Relaxed crystal structures

Pt3Bi4Te2 (P31m), relaxed in r2SCAN+rVV10:
{"group": "P31m", "cell": {"a": 7.07, "c": 5.463}, "sites": [["Pt", "3c", 0.3393, 0, 0], ["Bi", "1a", 0, 0, 0.2545], ["Bi", "3c", 0.6788, 0, 0.7325], ["Te", "2b", "1/3", "2/3", 0.2402]]}

Pt3Bi4Te2 (P21), relaxed in r2SCAN+rVV10:
{"group": "P2_1", "cell": {"a": 20.139, "b": 6.696, "c": 6.697, "beta": 89.96}, "sites": [["Pt", "2a", 0.0029, 0.0077, 0.7546], ["Pt", "2a", 0.3319, 0.0017, 0.7468], ["Pt", "2a", 0.6675, -0.0044, 0.7577], ["Pt", "2a", 0.1621, 0, 0.2552], ["Pt", "2a", 0.501, -0.0061, 0.2553], ["Pt", "2a", 0.8337, -0.0041, 0.2472], ["Bi", "2a", 0.1216, 0.3745, 0.1248], ["Bi", "2a", 0.4576, 0.3665, 0.1205], ["Bi", "2a", 0.7911, 0.3688, 0.1154], ["Bi", "2a", 0.044, 0.6335, 0.6188], ["Bi", "2a", 0.3745, 0.6277, 0.6153], ["Bi", "2a", 0.7123, 0.6254, 0.6256], ["Bi", "2a", 0.2095, 0.6293, 0.3803], ["Te", "2a", 0.5439, 0.6232, 0.3791], ["Te", "2a", 0.8758, 0.6284, 0.3751], ["Te", "2a", 0.2899, 0.3708, 0.8768], ["Bi", "2a", 0.6242, 0.3696, 0.8815], ["Te", "2a", 0.9579, 0.3756, 0.8752]]}

Pt3Bi4Te2 (P31m), relaxed in PBEsol:
{"group": "P31m", "cell": {"a": 7.072, "c": 5.392}, "sites": [["Pt", "3c", 0.3408, 0, 0], ["Bi", "1a", 0, 0, 0.2523], ["Bi", "3c", 0.6787, 0, 0.7295], ["Te", "2b", "1/3", "2/3", 0.2401]]}

Pt3Bi4Te2 (P21), relaxed in PBEsol:
{"group": "P2_1", "cell": {"a": 20.055, "b": 6.682, "c": 6.675, "beta": 89.92}, "sites": [["Pt", "2a", 0.0036, 0.0077, 0.7554], ["Pt", "2a", 0.3322, 0.0026, 0.7465], ["Pt", "2a", 0.6676, -0.0069, 0.7603], ["Pt", "2a", 0.1613, -0.0013, 0.2558], ["Pt", "2a", 0.501, -0.0088, 0.2577], ["Pt", "2a", 0.8333, -0.0081, 0.2472], ["Bi", "2a", 0.121, 0.3728, 0.1247], ["Bi", "2a", 0.4578, 0.3632, 0.1198], ["Bi", "2a", 0.7907, 0.3656, 0.1141], ["Bi", "2a", 0.0444, 0.6329, 0.6177], ["Bi", "2a", 0.3747, 0.6278, 0.6131], ["Bi", "2a", 0.7127, 0.6249, 0.6259], ["Bi", "2a", 0.21, 0.6291, 0.3811], ["Te", "2a", 0.5441, 0.6229, 0.3795], ["Te", "2a", 0.8754, 0.6273, 0.3753], ["Te", "2a", 0.29, 0.3682, 0.8759], ["Bi", "2a", 0.6238, 0.3668, 0.8827], ["Te", "2a", 0.958, 0.3734, 0.8759]]}

BiCuOTe (P4/nmm), relaxed in r2SCAN+rVV10:
{"group": "P4/nmm", "origin": 2, "cell": {"a": 4.009, "c": 9.561}, "sites": [["Bi", "2c", 0.25, 0.25, 0.3729], ["Cu", "2a", 0.75, 0.25, 0], ["O", "2b", 0.75, 0.25, 0.5], ["Te", "2c", 0.25, 0.25, 0.8208]]}
